Relaxed structures: GaAs0.4375Sb0.5625/In0.25Ga0.75As0.5Sb0.5 on InP(001)

Each layer is strained to the substrate's lattice, and an alloy is one quasirandom cell.

A superlattice of the two layers (As19Ga42In6Sb29), relaxed in r2SCAN:
96
Lattice="8.3226 0 0 0 8.3226 0 0 0 36.0025" pbc="T T T"
Ga 4.179 4.24 0.707
Ga 8.295 4.195 0.686
Ga 0.103 8.303 0.812
Ga 4.067 8.278 0.781
Sb 2.065 4.184 2.21
As 2.083 8.321 2.247
Sb 6.248 0.009 2.272
Sb 6.252 4.16 2.286
Ga 2.03 2.009 3.691
Ga 2.076 6.337 3.668
Ga 6.245 6.251 3.823
Ga 6.332 2.076 3.867
As 0.079 2.065 5.209
Sb 4.119 2.067 5.278
Sb 0.057 6.256 5.287
Sb 4.103 6.255 5.293
Ga 0.103 0.122 6.716
Ga 0.114 4.038 6.696
Ga 4.039 4.154 6.831
Ga 4.051 0.005 6.853
As 2.033 0.035 8.229
Sb 6.281 0.037 8.215
As 2.034 4.125 8.229
Sb 6.277 4.124 8.22
Ga 1.981 6.244 9.544
Ga 2.062 2.077 9.638
Ga 6.37 6.255 9.718
Ga 6.25 2.065 9.815
As 4.107 2.049 11.056
As 0.048 2.072 11.086
As 0.07 6.258 11.087
Sb 4.123 6.258 11.081
Ga 0.047 4.16 12.409
Ga 0.102 0.011 12.474
Ga 4.129 4.029 12.464
Ga 4.05 0.119 12.571
Sb 6.259 4.116 13.944
Sb 6.271 0.043 13.983
As 2.042 0.065 13.993
Sb 2.074 4.12 14.023
Ga 2.106 6.362 15.362
Ga 6.205 6.226 15.451
Ga 1.977 1.985 15.553
Ga 6.371 2.096 15.592
Sb 0.027 6.2 16.899
Sb 4.168 2.035 17.026
As 0.016 2.12 17.039
Sb 4.123 6.279 17.008
Ga 0.054 4.122 18.456
Ga 4.106 4.158 18.513
In 8.259 0.025 18.607
Ga 4.205 8.314 18.637
Sb 6.247 4.231 19.975
Sb 2.076 4.153 20.137
As 6.137 8.207 20.087
Sb 2.159 0.019 20.243
In 6.225 1.987 21.575
Ga 6.157 6.299 21.594
Ga 2.173 6.223 21.74
Ga 2.092 2.116 21.771
As 4.208 6.257 23.114
Sb 8.284 6.261 23.142
Sb 0.02 2.046 23.328
Sb 4.138 2.071 23.339
Ga 4.258 4.336 24.624
Ga 8.205 4.22 24.745
Ga 4.163 8.151 24.713
Ga 0.009 8.241 24.836
Sb 2.116 4.27 26.118
As 6.184 4.299 26.12
As 2.12 8.158 26.139
As 6.211 8.187 26.127
In 6.139 2.086 27.528
In 2.205 1.965 27.637
Ga 6.21 6.241 27.628
Ga 2.102 6.304 27.716
As 8.301 6.218 28.98
As 4.174 6.271 29.076
Sb 8.297 2.155 29.225
As 4.213 2.043 29.275
Ga 4.161 4.213 30.473
Ga 0.015 4.378 30.574
Ga 4.222 8.26 30.578
In 8.223 8.157 30.707
Sb 2.124 4.255 32.115
Sb 6.21 4.318 32.072
As 6.08 8.143 32.149
Sb 2.195 8.282 32.22
In 6.232 1.986 33.539
Ga 2.091 2.133 33.629
Ga 2.239 6.239 33.818
Ga 6.077 6.317 33.761
Sb 0.066 2.052 35.237
Sb 8.313 6.29 35.169
Sb 4.097 2.086 35.258
As 4.166 6.27 35.323
